Relaxed point defects in GeSr3O (Pnma)

Each is one defect in a periodic cell, named by the atoms that it adds and removes. Nearby atoms may have rearranged, and its site needn't be the most stable one. Unless it was free, the lattice is the bulk crystal's, which may come from another functional.

Sr in place of one Ge atom (Ge11O12Sr37, charge +2, atomic moments summing to 0.5 μB), relaxed in r2SCAN+rVV10:
60
Lattice="7.1092 0 -7.1095 0 -10.06 0 -14.2183 0 -7.1095" pbc="T T T"
Sr -5.497 -4.876 -12.61
Sr -5.544 -0.148 -12.65
Sr -7.223 -7.549 -11.076
Ge -3.403 -7.525 -10.757
O -7.097 -5.02 -10.673
Ge -3.634 -2.52 -10.675
O -7.098 -0.022 -10.683
O 0.02 -5.003 -10.597
O 0.021 -0.024 -10.616
Ge -10.436 -7.531 -10.519
Sr -6.85 -2.514 -10.427
Sr 0.103 -2.511 -10.247
Sr -5.047 -9.863 -9.152
Sr -5.077 -5.214 -9.121
Sr 1.998 -9.761 -9.042
Sr 1.939 -5.339 -8.977
Sr -8.967 -4.792 -8.958
Sr -8.878 -0.214 -8.876
Sr -1.582 -5.187 -8.683
Sr -1.539 -9.914 -8.649
Sr 3.587 -2.516 -7.536
Sr -3.582 -2.516 -7.435
Sr -7.36 -7.464 -7.321
Sr -10.918 -2.513 -7.307
Ge 0.132 -7.547 -7.162
Ge -14.14 -7.529 -7.14
O -10.698 -5.02 -7.123
O -3.537 -5.031 -7.103
O 3.567 -5.031 -7.095
Ge -7.174 -2.57 -7.119
Ge -0.093 -2.535 -7.058
Ge 7.02 -2.521 -7.052
O -10.698 -0.008 -7.131
O -3.535 -0.006 -7.102
O 3.566 -0.003 -7.094
Sr -10.875 -7.547 -6.826
Sr -3.376 -7.545 -6.744
Sr 3.527 -7.549 -6.64
Sr 1.656 -4.715 -5.459
Sr 1.596 -0.316 -5.519
Sr -5.438 -0.303 -5.42
Sr -5.363 -4.73 -5.331
Sr 5.235 -4.698 -5.274
Sr -1.885 -4.69 -5.179
Sr 5.179 -0.34 -5.21
Sr -9.039 -4.702 -5.15
Sr -9.066 -0.311 -5.136
Sr -1.942 -0.332 -5.128
Sr -0.087 -7.551 -3.995
Sr -7.185 -7.542 -3.656
O 0.006 -10.057 -3.559
O 0.003 -5.033 -3.56
Ge -3.633 -2.515 -3.559
Ge -3.43 -7.541 -3.52
Ge 3.456 -2.516 -3.526
Sr 0.047 -2.51 -3.125
Sr 1.926 -9.747 -1.999
Sr 1.857 -5.344 -1.937
Sr -1.673 -5.343 -1.677
Sr -1.606 -9.756 -1.611

Sr in place of one Ge atom (Ge11O12Sr37, charge +4), relaxed in r2SCAN+rVV10:
60
Lattice="7.1092 0 -7.1095 0 -10.06 0 -14.2183 0 -7.1095" pbc="T T T"
Sr -5.547 -4.857 -12.658
Sr -5.546 -0.161 -12.647
Sr -7.234 -7.542 -11.077
Ge -3.428 -7.549 -10.717
O -7.081 -5.013 -10.668
O -7.093 -0.002 -10.664
Sr -0.135 -7.539 -10.57
O 0.015 -5.017 -10.648
Ge -3.651 -2.51 -10.643
Ge -10.414 -7.547 -10.467
Sr -6.896 -2.514 -10.412
Sr 0.143 -2.511 -10.293
Sr -5.035 -9.936 -9.178
Sr -5.017 -5.18 -9.189
Sr 1.963 -9.757 -8.983
Sr 1.959 -5.325 -8.976
Sr -8.974 -0.201 -8.965
Sr -8.947 -4.847 -8.939
Sr -1.56 -10.005 -8.675
Sr -1.551 -5.076 -8.668
Sr 3.59 -2.511 -7.535
Sr -10.934 -2.513 -7.352
Sr -3.605 -2.513 -7.413
Sr -7.241 -7.634 -7.153
Ge 0.124 -7.547 -7.178
O -3.543 -10.057 -7.119
O 3.564 -10.048 -7.096
O -10.693 -5.021 -7.116
O -3.538 -5.026 -7.127
O 3.564 -5.032 -7.093
Ge -7.19 -2.466 -7.065
Ge -0.078 -2.512 -7.091
Ge 7.012 -2.507 -7.059
O -10.689 0 -7.116
Sr -10.909 -7.541 -6.832
Sr -3.223 -7.542 -6.837
Sr 3.545 -7.54 -6.595
Sr 1.641 -4.691 -5.473
Sr 1.636 -0.329 -5.481
Sr -5.333 -4.732 -5.332
Sr 5.22 -4.678 -5.261
Sr -5.311 -0.307 -5.312
Sr 5.21 -0.342 -5.26
Sr -1.881 -4.677 -5.176
Sr -1.879 -0.347 -5.175
Sr -9.07 -4.685 -5.148
Sr -9.077 -0.38 -5.143
Sr -0.1 -7.543 -4.01
Ge -3.566 -7.535 -3.663
O -0.005 -10.047 -3.566
O -0.006 -5.037 -3.565
Ge -3.624 -2.517 -3.572
O -7.095 -10.059 -3.548
Ge 3.469 -2.522 -3.523
Sr 0.055 -2.512 -3.111
Sr 1.862 -9.735 -1.958
Sr 1.863 -5.344 -1.964
Sr -1.664 -5.336 -1.661
Sr -1.651 -9.756 -1.648
Ge 0.034 -7.538 -0.036

Sr in place of one Ge atom (Ge11O12Sr37, charge -2, atomic moments summing to 0.6 μB), relaxed in r2SCAN+rVV10:
60
Lattice="7.1092 0 -7.1095 0 -10.06 0 -14.2183 0 -7.1095" pbc="T T T"
Sr -5.555 -0.242 -12.656
Sr -5.327 -4.767 -12.412
Sr -7.173 -7.547 -11.082
O -7.144 -4.988 -10.728
Ge -3.621 -2.546 -10.686
O -7.122 -0.042 -10.725
Ge -3.501 -7.531 -10.596
O 0.009 -4.992 -10.606
O 0.017 -0.044 -10.609
Sr -7.028 -2.511 -10.331
Sr 0.025 -2.52 -10.237
Sr -5.051 -9.912 -9.155
Sr 1.983 -9.766 -9.056
Sr -9.086 -5.076 -9.06
Sr -1.792 -5.295 -8.889
Sr 1.767 -5.331 -8.86
Sr -5.323 -5.245 -8.901
Sr -8.769 -9.959 -8.755
Sr -1.562 -9.828 -8.668
Sr -10.78 -2.503 -7.467
Sr -3.528 -2.527 -7.51
Sr 3.557 -2.507 -7.484
Sr -7.126 -7.525 -7.195
Ge 0.092 -7.531 -7.161
O -10.749 -4.991 -7.119
O -3.471 -4.98 -7.085
O 3.557 -5.017 -7.121
Ge -7.158 -2.563 -7.116
Ge -0.018 -2.51 -7.057
Ge 7.038 -2.524 -7.093
O -3.488 -0.051 -7.086
O -10.751 -0.039 -7.117
O 3.565 -0.004 -7.11
Sr 3.575 -7.544 -6.758
Sr -3.419 -7.555 -6.701
Sr -10.753 -7.538 -6.693
Sr 1.617 -0.235 -5.509
Sr 5.376 -4.733 -5.424
Sr -5.439 -0.383 -5.439
Sr 1.819 -4.779 -5.302
Sr -8.927 -4.667 -5.307
Sr -5.271 -4.712 -5.268
Sr -1.73 -4.69 -5.344
Sr 5.144 -0.293 -5.159
Sr -9.072 -0.295 -5.143
Sr -1.934 -0.313 -5.137
Sr -0.042 -7.543 -3.966
Sr -7.161 -7.556 -3.78
O 0.018 -10.057 -3.556
Ge 3.552 -7.496 -3.58
O 0.01 -5.022 -3.557
Ge 3.491 -2.521 -3.585
Ge -3.443 -7.539 -3.461
Ge -3.56 -2.535 -3.541
Sr 0.081 -2.504 -3.166
Sr 1.956 -9.721 -1.969
Sr -1.815 -5.292 -1.83
Sr 1.694 -5.367 -1.731
Sr -1.591 -9.791 -1.608
Ge 0.009 -7.531 -0.041

Sr in place of one Ge atom (Ge11O12Sr37, charge +3, atomic moments summing to 0.2 μB), relaxed in r2SCAN+rVV10:
60
Lattice="7.1092 0 -7.1095 0 -10.06 0 -14.2183 0 -7.1095" pbc="T T T"
Sr -5.534 -4.863 -12.635
Sr -5.528 -0.155 -12.629
Sr -7.242 -7.546 -11.07
Ge -3.404 -7.537 -10.743
O -7.094 -5.017 -10.664
Ge -3.632 -2.507 -10.656
O -7.096 -0.008 -10.668
O 0.019 0 -10.653
Sr -0.141 -7.534 -10.609
O 0.02 -5.01 -10.621
Ge -10.433 -7.544 -10.488
Sr -6.864 -2.514 -10.41
Sr 0.14 -2.512 -10.291
Sr -5.052 -9.889 -9.142
Sr -5.06 -5.224 -9.145
Sr 1.967 -9.752 -9.003
Sr 1.953 -5.332 -8.98
Sr -8.945 -4.821 -8.922
Sr -8.944 -0.207 -8.94
Sr -1.563 -10.002 -8.683
Sr -1.569 -5.09 -8.674
Sr 3.584 -2.514 -7.539
Sr -3.617 -2.52 -7.43
Sr -10.937 -2.511 -7.34
Sr -7.289 -7.565 -7.211
Ge 0.126 -7.55 -7.178
O -10.692 -10.058 -7.121
O 3.565 -10.055 -7.099
Ge -14.174 -7.54 -7.14
O -10.715 -5.011 -7.123
O -3.543 -5.033 -7.113
O 3.565 -5.032 -7.093
Ge -7.169 -2.501 -7.091
Ge -0.069 -2.516 -7.085
Ge 7.014 -2.512 -7.054
O -3.519 -0.016 -7.11
Sr -3.25 -7.553 -6.818
Sr -10.893 -7.533 -6.833
Sr 3.547 -7.542 -6.613
Sr 1.642 -4.703 -5.474
Sr 1.633 -0.318 -5.489
Sr -5.356 -4.743 -5.336
Sr 5.216 -4.681 -5.252
Sr -5.341 -0.29 -5.349
Sr -9.065 -4.699 -5.151
Sr -1.89 -4.682 -5.174
Sr -1.888 -0.36 -5.171
Sr -9.062 -0.346 -5.159
Sr 5.208 -0.347 -5.249
Sr -0.096 -7.547 -4.007
O 0.002 -10.052 -3.565
Ge -3.514 -7.537 -3.618
O -0.004 -5.035 -3.566
Ge -3.627 -2.519 -3.57
Ge 3.461 -2.52 -3.525
Sr 0.056 -2.511 -3.114
Sr 1.88 -9.731 -1.963
Sr 1.867 -5.348 -1.961
Sr -1.662 -5.333 -1.661
Sr -1.645 -9.758 -1.647

Sr in place of one Ge atom (Ge11O12Sr37, charge +1, atomic moments summing to 0.8 μB), relaxed in r2SCAN+rVV10:
60
Lattice="7.1092 0 -7.1095 0 -10.06 0 -14.2183 0 -7.1095" pbc="T T T"
Sr -5.573 -0.136 -12.677
Sr -5.481 -4.923 -12.584
Sr -7.236 -7.565 -11.034
Ge -3.459 -7.506 -10.668
O -7.105 -5.026 -10.671
Ge -3.638 -2.52 -10.669
O -7.113 -0.052 -10.722
O 0.026 -4.998 -10.607
O 0.022 -0.024 -10.622
Ge -10.454 -7.52 -10.538
Sr -6.859 -2.518 -10.453
Sr 0.099 -2.509 -10.225
Sr -5.056 -9.882 -9.171
Sr 1.997 -9.739 -9.064
Sr -5.074 -5.166 -9.103
Sr 1.918 -5.367 -8.978
Sr -8.977 -4.782 -8.957
Sr -8.813 -0.188 -8.811
Sr -1.544 -9.83 -8.667
Sr -1.596 -5.27 -8.723
Sr -3.509 -2.503 -7.455
Sr 3.563 -2.517 -7.535
Sr -7.309 -7.432 -7.339
Sr -10.963 -2.512 -7.32
Ge -7.161 -2.571 -7.151
Ge -14.134 -7.532 -7.12
Ge 0.139 -7.543 -7.137
O -10.71 -5.014 -7.117
O -3.519 -5.018 -7.1
O 3.565 -5.032 -7.092
Ge -0.083 -2.533 -7.054
O -10.733 -0.037 -7.127
O -3.519 -0.007 -7.102
O 3.561 -0.008 -7.094
Ge 7.012 -2.531 -7.044
Sr -10.798 -7.56 -6.756
Sr 3.542 -7.554 -6.652
Sr -3.422 -7.546 -6.71
Sr -5.481 -0.302 -5.478
Sr 1.579 -0.302 -5.533
Sr -5.376 -4.703 -5.356
Sr 1.668 -4.728 -5.444
Sr 5.246 -4.7 -5.28
Sr -9.028 -4.655 -5.176
Sr -1.87 -4.694 -5.193
Sr 5.143 -0.356 -5.178
Sr -9.071 -0.33 -5.141
Sr -1.955 -0.323 -5.12
Sr -0.087 -7.554 -3.977
Sr -7.191 -7.546 -3.816
O 0.009 -5.034 -3.553
Ge -3.628 -2.517 -3.561
O 0.012 -0.001 -3.554
Ge -3.389 -7.536 -3.487
Ge 3.453 -2.524 -3.517
Sr 0.06 -2.513 -3.122
Sr 1.957 -9.735 -2.001
Sr 1.85 -5.381 -1.905
Sr -1.68 -5.332 -1.68
Sr -1.591 -9.772 -1.591

Sr in place of one Ge atom (Ge11O12Sr37, charge -1, atomic moments summing to 0.8 μB), loosely relaxed in r2SCAN+rVV10:
60
Lattice="7.1092 0 -7.1095 0 -10.06 0 -14.2183 0 -7.1095" pbc="T T T"
Sr -5.565 -0.253 -12.665
Sr -5.358 -4.75 -12.45
Sr -7.194 -7.55 -11.077
O -7.139 -4.996 -10.722
Ge -3.641 -2.525 -10.676
O -7.125 -0.043 -10.73
Ge -3.478 -7.517 -10.615
O 0.014 -4.992 -10.609
O 0.019 -0.048 -10.611
Sr -7.037 -2.513 -10.309
Sr 0.046 -2.52 -10.203
Sr -5.081 -9.882 -9.134
Sr 1.971 -9.761 -9.044
Sr -9.066 -5.093 -9.043
Sr -5.271 -5.256 -8.947
Sr -1.747 -5.309 -8.855
Sr 1.798 -5.342 -8.882
Sr -8.811 -9.962 -8.794
Sr -1.564 -9.798 -8.68
Sr -10.785 -2.505 -7.472
Sr -3.506 -2.522 -7.514
Sr 3.549 -2.509 -7.509
Sr -7.096 -7.547 -7.194
Ge 0.093 -7.535 -7.161
O -10.743 -4.995 -7.12
O -3.476 -4.982 -7.088
O 3.559 -5.017 -7.118
Ge -7.155 -2.552 -7.114
Ge -0.014 -2.513 -7.056
Ge 7.039 -2.53 -7.098
O -10.756 -0.04 -7.122
O -3.5 -0.036 -7.09
O 3.559 -0.007 -7.11
Sr -3.401 -7.551 -6.665
Sr -10.786 -7.542 -6.672
Sr 3.575 -7.545 -6.74
Sr 1.626 -0.249 -5.496
Sr 5.349 -4.717 -5.396
Sr -5.435 -0.382 -5.435
Sr 1.805 -4.771 -5.317
Sr -8.939 -4.67 -5.286
Sr -5.294 -4.701 -5.29
Sr -1.751 -4.665 -5.324
Sr -9.058 -0.293 -5.168
Sr 5.15 -0.318 -5.179
Sr -1.923 -0.331 -5.147
Sr -0.043 -7.545 -3.967
Sr -7.139 -7.555 -3.786
Ge 3.565 -7.5 -3.58
O 0.005 -5.022 -3.561
Ge -3.576 -2.532 -3.551
Ge 3.501 -2.53 -3.556
O 0.011 0 -3.559
Ge -3.443 -7.541 -3.478
Sr 0.076 -2.506 -3.15
Sr 1.933 -9.713 -1.964
Sr 1.712 -5.374 -1.759
Sr -1.791 -5.302 -1.805
Sr -1.607 -9.786 -1.618
Ge 0.014 -7.532 -0.028
